Relaxed crystal structures

La2(CN2)3 (C2/c), relaxed in r2SCAN:
{"group": "I2/a", "cell": {"a": 8.719, "b": 6.892, "c": 10.335, "beta": 105.11}, "sites": [["La", "8f", 0.4015, 0.498, 0.2584], ["C", "4e", 0.25, 0.1709, 0], ["C", "8f", 0.4113, 0.809, 0.4678], ["N", "8f", 0.6957, 0.6701, 0.3775], ["N", "8f", 0.3809, 0.8586, 0.349], ["N", "8f", 0.44, 0.753, 0.583]]}

La2C2F (C2/c), relaxed in r2SCAN:
{"group": "C2/c", "cell": {"a": 13.731, "b": 4.371, "c": 6.727, "beta": 107.55}, "sites": [["La", "8f", 0.1398, 0.1818, 0.1149], ["C", "8f", 0.222, 0.3719, 0.5151], ["F", "4e", 0, 0.909, 0.25]]}

La2C2F (C2/m), relaxed in r2SCAN:
{"group": "C2/m", "cell": {"a": 7.497, "b": 3.821, "c": 7.046, "beta": 119.03}, "sites": [["La", "4i", 0.2463, 0, 0.2394], ["C", "4i", 0.4555, 0, 0.0636], ["F", "2c", 0, 0, 0.5]]}
